Relaxed point defects in NaMg4Al5BeZn5Li4Te20 (I-4)

Each is one defect in a periodic cell, named by the atoms that it adds and removes. Nearby atoms may have rearranged, and its site needn't be the most stable one. Unless it was free, the lattice is the bulk crystal's, which may come from another functional.

Na in place of one Te atom (Al10Be2Li8Mg8Na3Te39Zn10, charge +1), relaxed in r2SCAN:
80
Lattice="0 0 12.1337 14.1511 0 0 0 14.1511 0" pbc="T T T"
Al 12.784 4.289 0.029
Mg 2.842 5.638 0.008
Al 1.295 9.904 0
Na 0.31 0.227 0.054
Mg 11.326 8.663 0.107
Te 11.84 13.434 1.3
Te 3.379 10.649 1.45
Te 6.368 2.168 1.501
Te 10.768 3.583 1.535
Te 9.022 7.919 1.505
Te 7.732 12.054 1.534
Te 0.584 5.089 1.607
Te 5.077 6.33 1.563
Te 2.543 0.862 1.691
Te 13.573 9.109 1.682
Zn 11.297 1.307 2.864
Zn 7.047 0.056 3.003
Li 9.869 5.774 2.954
Be 14.132 7.062 3.009
Li 4.212 8.533 3.022
Li 12.736 11.408 2.958
Zn 2.898 12.782 2.975
Li 1.394 2.906 3.101
Zn 5.705 4.238 3.134
Zn 8.427 9.956 3.117
Te 9.211 0.71 4.412
Te 7.903 4.703 4.44
Te 12.112 6.506 4.371
Te 1.949 7.651 4.388
Te 13.304 1.998 4.491
Te 6.312 9.465 4.521
Te 10.634 10.512 4.506
Te 0.754 12.221 4.465
Te 4.991 13.465 4.549
Te 3.533 3.713 4.597
Mg 11.901 4.075 5.842
Mg 1.488 9.947 5.943
Al 0.032 0.052 6.043
Al 8.974 2.917 6.01
Na 6.86 6.957 6.016
Al 11.39 8.452 5.982
Al 2.61 5.711 6.058
Al 5.723 11.424 6.083
Mg 9.885 12.687 6.075
Mg 4.402 1.577 6.18
Te 0.459 4.93 7.472
Te 9.379 7.745 7.459
Te 2.019 0.826 7.584
Te 6.818 2.092 7.61
Te 13.406 9.188 7.558
Te 3.644 10.689 7.556
Te 12.159 13.426 7.601
Te 4.512 6.319 7.682
Te 7.66 12.187 7.705
Na 10.898 2.137 8.46
Be 7.118 0.081 9.016
Li 5.688 4.213 8.986
Zn 0.035 7.05 8.998
Zn 4.155 8.519 8.993
Li 8.437 9.863 8.966
Zn 1.34 2.943 9.055
Zn 12.728 11.252 9.093
Li 2.794 12.796 9.103
Zn 9.875 6.257 9.433
Te 13.289 2.413 10.437
Te 5.104 13.667 10.402
Te 9.082 0.584 10.489
Te 6.282 9.072 10.509
Te 10.526 10.746 10.548
Li 12.001 13.953 10.478
Te 3.522 3.438 10.552
Te 7.839 5.126 10.568
Te 2.049 7.879 10.564
Te 0.635 11.868 10.564
Te 12.133 6.423 10.658
Mg 5.551 11.365 11.965
Al 4.341 1.423 12.067
Mg 8.602 2.866 12.098
Al 7.021 7.128 12.128
Al 9.727 12.742 12.113

Na in place of one Te atom (Al10Be2Li8Mg8Na3Te39Zn10, charge +3), relaxed in r2SCAN:
80
Lattice="0 0 12.1337 14.1511 0 0 0 14.1511 0" pbc="T T T"
Mg 2.814 5.646 0.048
Al 7.022 7.121 0.013
Al 12.786 4.32 0.056
Mg 11.303 8.671 0.154
Na 0.253 0.123 0.299
Te 11.718 13.465 1.362
Te 6.386 2.149 1.484
Te 10.713 3.627 1.5
Te 3.364 10.637 1.461
Te 7.719 12.027 1.487
Te 5.048 6.354 1.565
Te 9.017 7.864 1.563
Te 2.596 0.867 1.702
Te 0.552 5.123 1.686
Te 13.582 9.182 1.659
Zn 11.262 1.431 2.806
Zn 6.975 14.122 2.921
Li 1.349 2.816 3.024
Zn 5.581 4.22 3.024
Li 9.85 5.691 3.021
Be 14.123 7.187 2.986
Li 4.186 8.54 3.027
Li 12.703 11.432 2.973
Zn 2.9 12.763 2.954
Zn 8.428 9.952 3.105
Te 12.097 6.619 4.301
Te 9.191 0.587 4.4
Te 1.953 7.677 4.418
Te 0.748 12.224 4.444
Te 13.257 1.95 4.519
Te 7.773 4.62 4.462
Te 6.278 9.517 4.466
Te 10.624 10.507 4.509
Te 4.965 13.455 4.542
Te 3.446 3.737 4.572
Mg 13.584 4.569 5.265
Al 7.836 2.403 5.589
Na 6.968 7.069 5.924
Mg 1.5 9.979 5.948
Al 11.414 8.496 6.025
Mg 4.117 1.506 6.102
Al 2.81 5.807 6.095
Al 5.684 11.413 6.09
Al 0.014 14.143 6.06
Mg 9.856 12.581 6.16
Te 9.412 7.736 7.467
Te 1.931 0.784 7.647
Te 0.754 5.019 7.643
Te 13.428 9.219 7.571
Te 3.627 10.702 7.584
Te 12.135 13.395 7.596
Te 6.464 1.977 7.698
Te 4.717 6.429 7.661
Te 7.617 12.133 7.727
Na 11.225 2.099 8.406
Li 5.67 4.324 9.015
Zn 4.185 8.555 9.035
Li 8.446 9.83 8.983
Zn 0.041 7.172 9.071
Zn 12.713 11.238 9.126
Li 2.774 12.774 9.135
Be 7.055 14.107 9.059
Zn 1.401 2.866 9.198
Zn 9.876 6.309 9.486
Te 9.08 0.614 10.374
Te 5.065 13.622 10.436
Te 6.31 9.071 10.543
Li 12.114 13.842 10.53
Te 13.372 2.374 10.569
Te 3.57 3.465 10.592
Te 7.841 5.136 10.564
Te 2.079 7.903 10.597
Te 10.514 10.748 10.567
Te 0.601 11.93 10.579
Te 12.152 6.443 10.676
Mg 8.589 2.851 12.028
Mg 5.52 11.326 11.984
Al 4.36 1.413 12.059
Al 1.296 9.955 12.118
Al 9.674 12.784 12.053

Na in place of one Te atom (Al10Be2Li8Mg8Na3Te39Zn10, charge -1), relaxed in r2SCAN:
80
Lattice="0 0 12.1337 14.1511 0 0 0 14.1511 0" pbc="T T T"
Na 0.277 0.212 0.011
Mg 2.837 5.626 0.061
Mg 11.297 8.573 0.06
Te 11.792 13.541 1.306
Te 6.346 2.143 1.508
Te 10.722 3.605 1.481
Te 5.128 6.303 1.521
Te 9.024 7.84 1.512
Te 3.353 10.639 1.498
Te 7.724 11.992 1.495
Te 0.563 5.096 1.636
Te 13.561 9.106 1.646
Te 2.465 0.88 1.724
Zn 11.181 1.398 2.921
Li 12.712 11.438 2.873
Zn 7.022 14.139 2.944
Li 9.845 5.699 3.049
Be 14.137 7.092 3.018
Li 4.26 8.49 2.997
Zn 2.84 12.788 2.993
Zn 8.444 9.904 3.088
Li 1.279 2.915 3.189
Zn 5.751 4.251 3.153
Te 9.095 0.646 4.387
Te 12.133 6.555 4.365
Te 1.989 7.679 4.384
Te 6.333 9.429 4.525
Te 10.637 10.567 4.453
Te 0.677 12.259 4.482
Te 4.954 13.428 4.524
Te 13.147 2.107 4.642
Te 3.518 3.724 4.562
Te 7.887 4.606 4.555
Mg 1.47 9.968 5.937
Al 11.36 8.514 5.956
Al 14.055 0.087 6.074
Mg 4.257 1.535 6.146
Al 2.768 5.76 6.055
Na 7.141 7.006 6.095
Al 5.716 11.398 6.065
Mg 9.832 12.702 6.066
Al 8.831 2.732 6.239
Mg 12.269 4.39 6.231
Te 0.696 5.025 7.536
Te 13.431 9.202 7.547
Te 3.642 10.671 7.545
Te 1.925 0.807 7.594
Te 4.693 6.346 7.645
Te 9.548 7.84 7.619
Te 6.506 1.987 7.668
Te 7.615 12.171 7.718
Te 12.073 13.444 7.653
Zn 10.876 5.556 8.116
Na 10.776 2.488 8.561
Be 6.987 0.046 9.042
Zn 4.2 8.495 8.987
Li 8.454 9.886 9.032
Zn 1.35 2.94 9.086
Li 5.718 4.212 9.109
Zn 0.001 7.083 9.106
Zn 12.724 11.26 9.081
Li 2.781 12.776 9.085
Te 7.968 5.132 10.41
Li 11.847 0.024 10.471
Te 8.991 0.6 10.477
Te 13.296 2.452 10.452
Te 6.293 9.042 10.532
Te 5.023 13.605 10.486
Te 3.5 3.429 10.599
Te 12.057 6.411 10.588
Te 2.097 7.87 10.579
Te 10.548 10.766 10.592
Te 0.653 11.846 10.56
Mg 8.505 2.966 12.021
Al 7.101 6.983 12.019
Mg 5.525 11.292 11.995
Al 4.303 1.417 12.118
Al 12.758 4.388 12.129
Al 1.307 9.888 12.13
Al 9.707 12.776 12.1

Na in place of one Te atom (Al10Be2Li8Mg8Na3Te39Zn10, charge -3), loosely relaxed in r2SCAN:
80
Lattice="0 0 12.1337 14.1511 0 0 0 14.1511 0" pbc="T T T"
Na 0.223 0.168 0.065
Mg 2.866 5.619 0.112
Mg 11.28 8.544 0.085
Al 7.263 6.29 0.156
Te 11.73 13.567 1.297
Te 10.67 3.679 1.436
Te 6.375 2.221 1.465
Te 3.367 10.638 1.481
Te 7.703 11.992 1.487
Te 0.551 5.126 1.632
Te 9.072 7.886 1.593
Te 13.574 9.131 1.628
Te 2.466 0.891 1.699
Te 4.96 6.356 1.725
Li 12.738 11.486 2.838
Zn 7.059 0.042 2.891
Zn 11.089 1.444 2.886
Be 0.003 7.135 3.008
Zn 2.854 12.795 2.961
Li 9.84 5.741 3.108
Li 4.25 8.566 3.096
Zn 8.523 9.953 3.096
Li 1.243 2.924 3.158
Zn 5.653 4.272 3.195
Te 9.061 0.707 4.412
Te 12.186 6.603 4.367
Te 1.973 7.714 4.421
Te 6.401 9.445 4.547
Te 10.702 10.677 4.466
Te 0.695 12.281 4.494
Te 4.966 13.398 4.478
Te 13.125 2.119 4.6
Te 3.434 3.69 4.607
Te 7.837 4.595 4.571
Al 11.434 8.595 5.919
Mg 1.507 10.002 5.981
Al 14.009 0.116 6.069
Mg 4.15 1.44 6.098
Al 2.742 5.768 6.066
Na 7.231 7.01 6.126
Al 5.75 11.403 6.075
Mg 9.806 12.767 6.08
Mg 12.252 4.427 6.254
Al 8.772 2.842 6.437
Te 1.871 0.793 7.622
Te 6.376 1.809 7.593
Te 0.687 5.044 7.567
Te 4.707 6.355 7.59
Te 9.641 7.926 7.561
Te 13.471 9.248 7.568
Te 3.702 10.649 7.58
Te 12.05 13.481 7.683
Te 7.641 12.118 7.762
Zn 10.577 5.41 7.994
Na 10.706 2.558 8.709
Li 5.777 4.129 8.871
Zn 1.381 2.971 9.117
Zn 0.005 7.114 9.146
Zn 4.346 8.466 9.064
Li 8.388 9.783 9.107
Zn 12.7 11.286 9.107
Li 2.795 12.763 9.092
Be 6.98 14.147 9.077
Te 8.392 4.743 9.413
Li 11.74 0.116 10.483
Te 8.919 0.654 10.544
Te 13.34 2.471 10.508
Te 12.037 6.427 10.544
Te 5.028 13.528 10.536
Te 3.576 3.443 10.586
Te 2.134 7.856 10.584
Te 10.537 10.755 10.601
Te 0.663 11.843 10.569
Te 6.383 8.734 10.677
Mg 8.355 3.579 11.893
Mg 5.599 11.095 11.941
Al 4.352 1.406 12.119
Al 12.732 4.449 12.129
Al 1.333 9.87 12.119
Al 9.65 12.793 12.059

Na in place of one Te atom (Al10Be2Li8Mg8Na3Te39Zn10, charge +2, atomic moments summing to 0.3 μB), relaxed in r2SCAN:
80
Lattice="0 0 12.1337 14.1511 0 0 0 14.1511 0" pbc="T T T"
Na 0.245 0.332 0.042
Al 12.756 4.317 0.012
Mg 2.834 5.64 0.042
Al 7.031 7.108 0.009
Mg 11.307 8.683 0.154
Te 11.789 13.492 1.3
Te 6.374 2.129 1.492
Te 10.725 3.61 1.507
Te 3.372 10.639 1.476
Te 7.74 12.025 1.522
Te 0.554 5.094 1.621
Te 5.082 6.311 1.574
Te 9.03 7.856 1.553
Te 2.515 0.837 1.69
Te 13.594 9.163 1.661
Zn 11.193 1.369 2.841
Li 12.712 11.447 2.933
Li 9.845 5.689 3.04
Be 0 7.139 2.964
Li 4.225 8.524 3.006
Zn 2.875 12.762 2.973
Zn 7.002 14.144 2.972
Li 1.378 2.86 3.051
Zn 5.68 4.192 3.094
Zn 8.431 9.93 3.11
Te 12.13 6.596 4.31
Te 9.155 0.61 4.415
Te 1.977 7.666 4.387
Te 13.267 1.934 4.493
Te 7.849 4.599 4.491
Te 6.298 9.483 4.493
Te 10.64 10.503 4.495
Te 0.73 12.21 4.463
Te 4.958 13.439 4.531
Te 3.492 3.729 4.568
Mg 13.294 4.466 5.51
Na 6.981 7.001 5.936
Mg 1.509 9.957 5.936
Al 8.42 2.613 6.012
Al 11.425 8.494 6.015
Mg 4.217 1.516 6.107
Al 2.819 5.795 6.061
Al 5.697 11.411 6.082
Mg 9.852 12.611 6.108
Al 0.002 14.145 6.071
Te 9.421 7.753 7.468
Te 1.955 0.789 7.616
Te 0.768 5.043 7.634
Te 13.435 9.223 7.574
Te 3.636 10.689 7.572
Te 12.123 13.394 7.604
Te 6.488 1.972 7.699
Te 4.704 6.398 7.676
Te 7.621 12.154 7.718
Na 10.869 2.095 8.21
Li 5.641 4.244 9.029
Zn 4.193 8.546 9.024
Li 8.44 9.851 8.974
Zn 0.04 7.178 9.088
Zn 12.719 11.257 9.144
Li 2.772 12.768 9.121
Be 7.026 14.143 9.062
Zn 1.358 2.851 9.157
Zn 9.873 6.291 9.467
Te 9.043 0.592 10.422
Te 13.196 2.47 10.354
Te 6.312 9.068 10.545
Te 5.048 13.607 10.458
Li 11.954 14.001 10.461
Te 3.508 3.423 10.603
Te 7.839 5.124 10.553
Te 2.091 7.906 10.599
Te 10.515 10.743 10.567
Te 0.613 11.928 10.592
Te 12.135 6.472 10.675
Mg 5.543 11.328 12.008
Al 4.334 1.392 12.095
Mg 8.581 2.851 12.05
Al 1.312 9.956 12.125
Al 9.697 12.768 12.082

Na in place of one Te atom (Al10Be2Li8Mg8Na3Te39Zn10, charge -2, atomic moments summing to 0.4 μB), relaxed in r2SCAN:
80
Lattice="0 0 12.1337 14.1511 0 0 0 14.1511 0" pbc="T T T"
Al 4.369 1.401 0.016
Al 7.243 6.448 0.046
Na 0.221 0.207 0.084
Mg 2.871 5.624 0.13
Mg 11.265 8.539 0.075
Te 11.712 13.607 1.336
Te 10.625 3.697 1.401
Te 6.425 2.238 1.45
Te 3.367 10.605 1.492
Te 7.727 12.024 1.537
Te 0.539 5.124 1.626
Te 9.054 7.858 1.596
Te 13.565 9.127 1.614
Te 2.489 0.88 1.723
Te 5.047 6.331 1.687
Li 12.734 11.489 2.829
Zn 11.06 1.492 2.913
Zn 2.86 12.764 2.95
Zn 7.103 0.085 2.951
Be 0.01 7.143 2.996
Li 1.228 2.918 3.145
Li 9.856 5.721 3.142
Li 4.276 8.532 3.089
Zn 8.51 9.94 3.099
Zn 5.664 4.229 3.174
Te 12.195 6.631 4.361
Te 1.99 7.717 4.407
Te 9.064 0.798 4.535
Te 10.694 10.662 4.459
Te 0.696 12.277 4.484
Te 4.978 13.377 4.46
Te 13.12 2.137 4.612
Te 3.433 3.701 4.572
Te 7.796 4.639 4.646
Te 6.398 9.438 4.553
Al 11.456 8.611 5.937
Mg 4.043 1.394 6.002
Mg 1.528 10.009 5.974
Al 14.001 0.106 6.058
Al 2.773 5.781 6.052
Al 5.754 11.398 6.083
Mg 9.806 12.751 6.073
Mg 12.416 4.509 6.241
Na 7.241 7.078 6.208
Al 8.349 2.909 6.578
Te 1.849 0.786 7.625
Te 6.183 1.727 7.644
Te 0.756 5.057 7.601
Te 4.719 6.367 7.605
Te 9.702 7.885 7.603
Te 13.497 9.266 7.575
Te 3.706 10.657 7.593
Te 12.047 13.463 7.67
Te 7.65 12.112 7.761
Zn 10.733 5.411 8.038
Na 10.834 2.386 8.472
Li 5.665 4.124 8.9
Te 8.433 4.41 9.046
Zn 1.381 2.948 9.145
Zn 0.014 7.13 9.143
Zn 4.321 8.473 9.07
Li 8.438 9.79 9.096
Zn 12.71 11.285 9.133
Li 2.797 12.768 9.109
Be 6.982 14.098 9.12
Li 11.752 0.103 10.505
Te 8.927 0.657 10.523
Te 13.318 2.469 10.491
Te 12.023 6.407 10.519
Te 3.558 3.433 10.627
Te 2.135 7.86 10.596
Te 10.544 10.77 10.624
Te 0.659 11.87 10.59
Te 5.029 13.511 10.578
Te 6.397 8.774 10.659
Mg 8.333 3.693 11.771
Mg 5.612 11.116 12.003
Al 12.721 4.437 12.123
Al 1.327 9.881 12.117
Al 9.651 12.817 12.073

Na in place of one Be atom (Al10BeLi8Mg8Na3Te40Zn10, charge -1), relaxed in r2SCAN:
80
Lattice="0 0 12.1337 14.1511 0 0 0 14.1511 0" pbc="T T T"
Al 7.074 7.075 0.036
Te 0.689 4.757 1.415
Te 13.457 9.392 1.418
Te 6.333 2.096 1.543
Te 10.787 3.59 1.481
Te 5.067 6.283 1.541
Te 9.077 7.866 1.544
Te 3.36 10.56 1.482
Te 7.814 12.055 1.545
Te 2.397 0.689 1.58
Te 11.751 13.466 1.575
Zn 7.074 0 3.033
Zn 11.264 1.449 2.957
Li 1.42 2.748 3.042
Li 9.822 5.654 3.024
Na 0.003 7.075 3.035
Li 4.331 8.497 3.022
Li 12.73 11.407 3.039
Zn 2.881 12.702 2.957
Zn 5.623 4.191 3.106
Zn 8.523 9.96 3.109
Te 9.17 0.738 4.522
Te 13.358 2.001 4.522
Te 7.761 4.675 4.484
Te 6.388 9.473 4.488
Te 0.789 12.145 4.525
Te 4.977 13.409 4.521
Te 3.483 3.714 4.585
Te 11.833 6.383 4.649
Te 2.321 7.77 4.649
Te 10.667 10.438 4.581
Al -0.001 14.15 6.03
Mg 4.237 1.505 6.089
Al 8.4 2.761 6.077
Mg 12.618 4.211 6.117
Na 7.073 7.073 6.086
Mg 1.534 9.939 6.12
Al 5.749 11.387 6.079
Mg 9.913 12.643 6.089
Al 2.892 5.778 6.158
Al 11.259 8.374 6.155
Te 1.984 0.789 7.566
Te 10.396 3.467 7.641
Te 0.774 4.993 7.612
Te 13.375 9.157 7.61
Te 3.753 10.685 7.646
Te 12.165 13.358 7.567
Te 6.484 1.964 7.703
Te 7.664 12.185 7.704
Te 4.799 6.273 7.807
Te 9.351 7.879 7.805
Li 11.247 1.314 9.043
Li 2.906 12.84 9.047
Be 7.075 0 9.1
Zn 1.39 2.862 9.144
Zn 9.936 5.685 9.053
Zn 14.15 7.075 9.1
Zn 4.211 8.468 9.057
Zn 12.758 11.285 9.144
Li 5.763 4.17 9.153
Li 8.389 9.981 9.153
Te 13.349 2.271 10.395
Te 0.804 11.868 10.39
Te 9.041 0.591 10.493
Te 5.11 13.56 10.498
Te 3.609 3.322 10.554
Te 7.865 5.09 10.634
Te 12.066 6.299 10.587
Te 2.081 7.849 10.589
Te 6.285 9.061 10.633
Te 10.542 10.828 10.559
Al 12.851 4.181 12.041
Al 1.297 9.965 12.044
Al 4.311 1.326 12.12
Mg 8.58 2.836 12.11
Mg 2.861 5.539 12.08
Mg 11.287 8.607 12.083
Mg 5.568 11.312 12.111
Al 9.836 12.825 12.12
Na 0.004 14.141 12.112

Li in place of one Te atom (Al10Be2Li9Mg8Na2Te39Zn10, charge +1), relaxed in r2SCAN:
80
Lattice="0 0 12.1337 14.1511 0 0 0 14.1511 0" pbc="T T T"
Mg 2.834 5.646 0.031
Al 7.013 7.13 0.003
Al 1.278 9.922 0.008
Mg 11.313 8.68 0.112
Te 11.866 13.477 1.294
Te 3.374 10.657 1.448
Te 6.39 2.165 1.494
Te 10.746 3.59 1.513
Te 9.023 7.908 1.513
Te 7.766 12.086 1.518
Te 0.549 5.068 1.577
Te 5.089 6.308 1.586
Te 2.536 0.864 1.694
Te 13.562 9.102 1.691
Zn 11.295 1.337 2.876
Li 12.728 11.423 2.938
Zn 7.068 0.066 3.02
Li 9.867 5.755 2.985
Be 14.102 7.031 3.015
Li 4.206 8.527 3.003
Zn 2.894 12.783 2.975
Li 1.4 2.919 3.102
Zn 8.43 9.965 3.096
Zn 5.769 4.219 3.167
Te 9.227 0.706 4.436
Te 12.108 6.456 4.416
Te 1.94 7.636 4.367
Te 13.314 2.027 4.502
Te 7.952 4.659 4.521
Te 6.305 9.481 4.493
Te 10.639 10.5 4.494
Te 0.747 12.221 4.459
Te 4.992 13.47 4.542
Te 3.553 3.714 4.592
Mg 1.484 9.936 5.919
Al 0.034 0.062 6.023
Mg 11.982 4.042 6.014
Al 2.625 5.715 6.045
Na 6.859 6.967 5.989
Al 11.384 8.438 5.975
Al 9.022 2.865 6.13
Al 5.714 11.425 6.073
Mg 9.871 12.663 6.066
Mg 4.398 1.574 6.177
Te 0.48 4.948 7.484
Te 9.367 7.772 7.463
Te 13.403 9.198 7.546
Te 3.631 10.688 7.542
Te 2.013 0.824 7.584
Te 6.792 2.083 7.625
Te 12.145 13.455 7.578
Te 4.516 6.332 7.677
Te 7.647 12.183 7.702
Li 10.99 1.815 8.493
Be 7.112 0.084 9.014
Li 5.649 4.213 8.995
Zn 0.025 7.073 9.01
Zn 4.149 8.527 8.997
Li 8.432 9.879 8.985
Zn 1.307 2.93 9.053
Zn 12.734 11.265 9.072
Li 2.795 12.79 9.105
Zn 9.855 6.259 9.422
Te 13.159 2.431 10.307
Te 9.123 0.617 10.413
Te 5.109 13.676 10.416
Te 6.271 9.08 10.524
Te 10.537 10.771 10.546
Li 12.085 13.844 10.484
Te 3.478 3.437 10.567
Te 7.813 5.142 10.554
Te 2.043 7.893 10.575
Te 0.614 11.906 10.58
Te 12.112 6.449 10.651
Mg 8.604 2.874 12.044
Mg 5.561 11.38 11.979
Na 0.316 0.371 12.117
Al 4.342 1.432 12.082
Al 12.742 4.286 12.113
Al 9.755 12.794 12.09

Li in place of one Te atom (Al10Be2Li9Mg8Na2Te39Zn10, charge +3), relaxed in r2SCAN:
80
Lattice="0 0 12.1337 14.1511 0 0 0 14.1511 0" pbc="T T T"
Al 12.782 4.309 0.013
Mg 2.819 5.661 0.01
Al 7.021 7.132 0
Mg 11.303 8.669 0.132
Na 0.23 0.201 0.338
Te 11.711 13.448 1.393
Te 6.392 2.16 1.47
Te 10.722 3.636 1.485
Te 5.051 6.353 1.549
Te 9.019 7.874 1.549
Te 3.357 10.664 1.461
Te 7.715 12.031 1.482
Te 0.557 5.127 1.617
Te 2.6 0.893 1.707
Te 13.569 9.172 1.652
Zn 11.256 1.444 2.81
Zn 6.981 14.136 2.915
Li 1.387 2.893 3.009
Zn 5.595 4.228 3.021
Li 9.865 5.705 3.007
Be 14.136 7.161 2.958
Li 4.193 8.549 3
Li 12.716 11.416 2.981
Zn 2.889 12.79 2.959
Zn 8.427 9.954 3.101
Te 12.115 6.604 4.303
Te 9.191 0.601 4.393
Te 7.797 4.635 4.449
Te 1.96 7.676 4.383
Te 0.74 12.236 4.45
Te 13.305 1.961 4.454
Te 6.279 9.516 4.463
Te 10.624 10.518 4.504
Te 4.972 13.461 4.533
Te 3.474 3.748 4.57
Mg 13.337 4.49 5.48
Al 7.868 2.428 5.603
Na 6.971 7.07 5.927
Mg 1.515 9.976 5.917
Al 0.004 0.022 6.046
Al 11.406 8.497 6.006
Mg 4.137 1.515 6.093
Al 2.805 5.819 6.068
Al 5.689 11.42 6.08
Mg 9.856 12.596 6.154
Te 9.409 7.766 7.466
Te 13.435 9.219 7.545
Te 1.935 0.794 7.622
Te 0.762 5.039 7.645
Te 3.621 10.724 7.565
Te 12.124 13.44 7.602
Te 6.472 1.997 7.694
Te 4.702 6.448 7.651
Te 7.619 12.148 7.72
Li 11.244 1.579 8.913
Li 5.641 4.335 9.009
Zn 4.184 8.581 9.014
Li 8.448 9.856 8.993
Be 7.049 14.124 9.043
Zn 0.04 7.185 9.08
Zn 12.746 11.243 9.074
Li 2.77 12.795 9.122
Zn 1.372 2.861 9.166
Zn 9.872 6.299 9.458
Te 9.062 0.62 10.389
Te 5.065 13.634 10.428
Te 13.321 2.347 10.512
Te 7.828 5.153 10.544
Te 6.305 9.089 10.535
Te 3.54 3.453 10.573
Te 2.082 7.94 10.586
Te 10.543 10.771 10.556
Te 0.602 11.96 10.591
Te 12.142 6.444 10.654
Li 12.255 13.543 10.664
Mg 8.587 2.884 12.017
Mg 5.512 11.34 11.979
Al 4.357 1.423 12.054
Al 1.289 9.968 12.129
Al 9.676 12.789 12.06

Li in place of one Te atom (Al10Be2Li9Mg8Na2Te39Zn10, charge -1), relaxed in r2SCAN:
80
Lattice="0 0 12.1337 14.1511 0 0 0 14.1511 0" pbc="T T T"
Al 1.327 9.863 0.013
Mg 2.852 5.602 0.082
Mg 11.308 8.637 0.097
Te 11.856 13.593 1.254
Te 6.337 2.125 1.512
Te 10.715 3.612 1.487
Te 5.172 6.254 1.532
Te 9.042 7.836 1.521
Te 3.376 10.623 1.505
Te 7.762 12.017 1.49
Te 0.55 5.065 1.623
Te 2.41 0.843 1.679
Te 13.582 9.097 1.683
Li 12.723 11.473 2.844
Zn 11.215 1.396 2.92
Be 14.126 7.05 3.039
Li 4.286 8.46 2.991
Zn 2.827 12.778 2.977
Zn 7.032 14.136 2.975
Li 9.856 5.696 3.073
Zn 8.458 9.915 3.083
Li 1.26 2.887 3.191
Zn 5.792 4.206 3.201
Te 9.132 0.619 4.401
Te 12.136 6.497 4.424
Te 1.994 7.659 4.371
Te 10.663 10.548 4.445
Te 6.353 9.42 4.523
Te 0.679 12.259 4.483
Te 4.947 13.421 4.518
Te 3.516 3.707 4.557
Te 7.941 4.542 4.604
Te 13.139 2.124 4.674
Mg 1.468 9.954 5.922
Al 11.378 8.496 5.962
Al 14.05 0.085 6.076
Mg 4.254 1.525 6.148
Al 2.745 5.744 6.051
Na 7.172 6.972 6.089
Al 5.714 11.386 6.059
Mg 9.856 12.664 6.077
Al 8.911 2.659 6.293
Mg 12.058 4.309 6.347
Te 0.648 5.029 7.514
Te 13.443 9.199 7.55
Te 3.643 10.65 7.536
Te 1.921 0.8 7.607
Te 6.532 1.982 7.648
Te 4.689 6.329 7.625
Te 9.553 7.862 7.626
Te 7.615 12.165 7.711
Te 12.089 13.413 7.653
Zn 10.764 5.564 8.312
Li 10.632 2.809 8.609
Be 6.988 0.044 9.028
Zn 4.218 8.475 8.984
Li 8.464 9.899 9.047
Zn 1.311 2.961 9.052
Li 5.713 4.203 9.095
Zn 0.032 7.089 9.102
Zn 12.743 11.258 9.095
Li 2.778 12.75 9.08
Li 11.758 0.144 10.343
Te 13.143 2.548 10.295
Te 8.996 0.642 10.431
Te 8.002 5.121 10.384
Te 6.307 9.032 10.537
Te 5.03 13.598 10.482
Te 3.468 3.408 10.592
Te 12.085 6.49 10.621
Te 2.127 7.847 10.594
Te 10.55 10.795 10.599
Te 0.671 11.819 10.581
Na 0.286 0.333 11.927
Mg 8.504 2.96 12.026
Al 7.131 6.975 12.017
Mg 5.549 11.293 12.003
Al 4.286 1.399 12.119
Al 12.727 4.407 12.108
Al 9.742 12.834 12.086

Li in place of one Te atom (Al10Be2Li9Mg8Na2Te39Zn10, charge -3), loosely relaxed in r2SCAN:
80
Lattice="0 0 12.1337 14.1511 0 0 0 14.1511 0" pbc="T T T"
Al 7.002 7.013 0.001
Mg 11.29 8.529 0.018
Mg 2.859 5.644 0.118
Te 11.788 13.52 1.242
Te 6.409 2.198 1.5
Te 10.727 3.593 1.466
Te 9.022 7.871 1.539
Te 3.345 10.64 1.479
Te 7.748 12.005 1.479
Te 0.549 5.105 1.614
Te 13.549 9.109 1.622
Te 2.477 0.867 1.674
Te 5.079 6.311 1.699
Zn 7.135 0.031 2.949
Zn 11.208 1.351 2.914
Li 12.7 11.445 2.865
Be 14.131 7.105 3.016
Zn 2.863 12.796 2.984
Li 1.381 2.931 3.122
Li 9.892 5.707 3.058
Li 4.235 8.541 3.053
Zn 8.485 9.94 3.095
Zn 5.876 4.241 3.319
Te 9.138 0.735 4.437
Te 12.183 6.535 4.382
Te 1.987 7.672 4.398
Te 13.308 2.019 4.452
Te 6.347 9.462 4.519
Te 10.655 10.558 4.505
Te 0.715 12.215 4.47
Te 4.981 13.449 4.494
Te 3.557 3.721 4.602
Te 8.051 4.596 4.682
Al 14.071 0.079 6.011
Al 11.356 8.45 5.979
Mg 1.467 9.943 5.956
Mg 9.827 12.753 6.042
Al 2.746 5.748 6.097
Na 7.185 7.034 6.073
Al 5.716 11.428 6.057
Mg 4.239 1.504 6.186
Mg 11.941 4.164 6.201
Al 9.128 2.894 6.627
Te 0.614 5.014 7.474
Te 3.647 10.678 7.548
Te 1.9 0.803 7.6
Te 4.715 6.375 7.632
Te 9.586 7.722 7.641
Te 13.432 9.191 7.557
Te 12.09 13.456 7.615
Te 6.469 1.988 7.657
Te 7.618 12.172 7.712
Zn 10.109 4.971 8.244
Li 10.934 2.585 8.528
Be 6.99 0.08 9.007
Zn 1.316 2.987 9.049
Zn 4.206 8.497 9.022
Li 8.452 9.804 8.967
Zn 12.72 11.276 9.05
Li 5.732 4.212 9.099
Zn 14.096 7.032 9.101
Li 2.802 12.799 9.088
Li 11.823 0.08 10.372
Te 9.047 0.64 10.377
Te 13.235 2.484 10.38
Te 7.905 5.246 10.459
Te 11.983 6.376 10.531
Te 10.541 10.743 10.547
Te 0.66 11.856 10.543
Te 5.053 13.646 10.497
Te 3.477 3.462 10.608
Te 2.077 7.848 10.578
Te 6.27 9.083 10.575
Mg 8.562 3.005 11.913
Mg 5.53 11.338 12.01
Al 9.695 12.79 12.017
Na 0.249 0.27 12.092
Al 4.35 1.464 12.126
Al 12.727 4.418 12.095
Al 1.295 9.889 12.108
